Hexagonal Zr5Ge3N from first principles

The starting structure is a guess, made by putting other elements into another crystal's structure, and relaxing or resizing it with learned potentials.

How was it computed?
The geometry is from r2SCAN (our DFT code, 500 eV cutoff) under symmetry constraints. Values from PBEsol (our DFT code) and the machine-learned potential PET-MAD-S 1.6 follow a separate relaxation.

Computing times, on virtual CPUs of a shared AMD EPYC server
Method | k-points | One run
r2SCAN (our DFT code) | 5×5×6 | 77 s on 1 CPU
r2SCAN (VASP) | 5×5×6 | not given
PBEsol (our DFT code) | 5×5×6 | 53 s on 1 CPU
MS0 (VASP) | 5×5×6 | not given
r2SCAN+SOC (our DFT code) | 5×5×6 | 57 s on 4 CPUs
HISS (our DFT code) | 5×5×6 | 54 s on 12 CPUs
HSE06 (our DFT code) | 5×5×6 | 48 s on 12 CPUs
PET-MAD-S 1.6 | n/a | under 1 s on 1 CPU
One run is the wall time to compute the 18-atom cell from scratch, at fixed geometry with those k-points, plus any analysis of its bands, orbitals and charges, which differs between methods.

The density of states is a broadened average over interpolated bands, and can be 20% or more from the value at the Fermi level itself. The k-mesh alone can make changes of about 3% in the density of states, so its trend here is hardly resolved.

What does the calculation predict?
Property | Method and value
Formation energy (eV/atom) | r2SCAN gives −1.186, PBEsol gives −1.193, PET-MAD-S 1.6 gives −1.189
Bulk modulus (GPa) | PBEsol gives 155, PET-MAD-S 1.6 gives 119
Density of states within 0.4 eV of E_F (states/eV per atom) | r2SCAN gives 0.43, PBEsol gives 0.46
Shear modulus (GPa) | PBEsol gives 103, PET-MAD-S 1.6 gives 71

What is known of its stability?
At 0 K, PBEsol finds no imaginary vibration at the zone centre.

Where are the atoms?
The crystal is hexagonal (P63/mcm). Its primitive cell in fractional coordinates:
a, b, c = 7.995, 7.995, 5.661 Å; α, β, γ = 90°, 90°, 120°
N 0 0 0
N 0 0 0.5
Ge 0.5959 0 0.25
Ge 0.4041 0 0.75
Ge 0.5959 0.5959 0.75
Ge 0.4041 0.4041 0.25
Ge 0 0.5959 0.25
Ge 0 0.4041 0.75
Zr 0.3333 0.6667 0
Zr 0.6667 0.3333 0
Zr 0.6667 0.3333 0.5
Zr 0.3333 0.6667 0.5
Zr 0.2318 0 0.25
Zr 0.7682 0 0.75
Zr 0.2318 0.2318 0.75
Zr 0.7682 0.7682 0.25
Zr 0 0.2318 0.25
Zr 0 0.7682 0.75